Relaxed crystal structures

Na2UF6 (Immm), relaxed in r2SCAN+U:
{"group": "Immm", "cell": {"a": 4.044, "b": 5.514, "c": 11.193}, "sites": [["Na", "4i", 0, 0, 0.3302], ["U", "2a", 0, 0, 0], ["F", "4h", 0, 0.2709, 0.5], ["F", "8l", 0, 0.2468, 0.1552]]}

Na2UF6 (P-3), relaxed in r2SCAN+U:
{"group": "P-3", "cell": {"a": 6.11, "c": 7.172}, "sites": [["U", "2d", "1/3", "2/3", 0.1344], ["Na", "2d", "1/3", "2/3", 0.6148], ["Na", "2c", 0, 0, 0.2587], ["F", "6g", 0.3887, 0.3064, 0.1096], ["F", "6g", 0.3901, 0.2971, 0.6483]]}

Na2UF6 (P321), relaxed in r2SCAN+U:
{"group": "P321", "cell": {"a": 5.934, "c": 3.745}, "sites": [["Na", "2d", "1/3", "2/3", 0.4286], ["U", "1a", 0, 0, 0], ["F", "3e", 0.3759, 0, 0], ["F", "3f", 0.7475, 0, 0.5]]}

Na2UF6 (P4/nmm), relaxed in r2SCAN+U:
{"group": "P4/nmm", "origin": 2, "cell": {"a": 5.453, "c": 8.261}, "sites": [["Na", "2a", 0.75, 0.25, 0], ["Na", "2c", 0.25, 0.25, 0.2742], ["U", "2c", 0.25, 0.25, 0.6724], ["F", "4e", 0, 0, 0.5], ["F", "8j", 0.0137, 0.0137, 0.8266]]}

Na2UF6 (P-1), relaxed in r2SCAN+U:
{"group": "P-1", "cell": {"a": 7.095, "b": 6.091, "c": 7.236, "alpha": 89.89, "beta": 58.54, "gamma": 115.05}, "sites": [["U", "2i", 0.3393, 0.6712, 0.9473], ["Na", "2i", 0.3248, 0.6577, 0.4565], ["Na", "2i", -0.0377, -0.0061, 0.2653], ["F", "2i", 0.3925, 0.3069, 0.9435], ["F", "2i", 0.6797, 0.0809, 0.2616], ["F", "2i", 0.9141, 0.6224, 0.1465], ["F", "2i", 0.3855, 0.3024, 0.4103], ["F", "2i", 0.7085, 0.0833, 0.7952], ["F", "2i", 0.9159, 0.5984, 0.7036]]}

Na2UF6 (P-3), relaxed in r2SCAN+U:
{"group": "P-3", "cell": {"a": 6.085, "c": 7.164}, "sites": [["Na", "1a", 0, 0, 0], ["Na", "1b", 0, 0, 0.5], ["Na", "2d", "1/3", "2/3", 0.1254], ["U", "2d", "1/3", "2/3", 0.6427], ["F", "6g", 0.0841, 0.3916, 0.393], ["F", "6g", 0.0925, 0.3841, 0.8559]]}
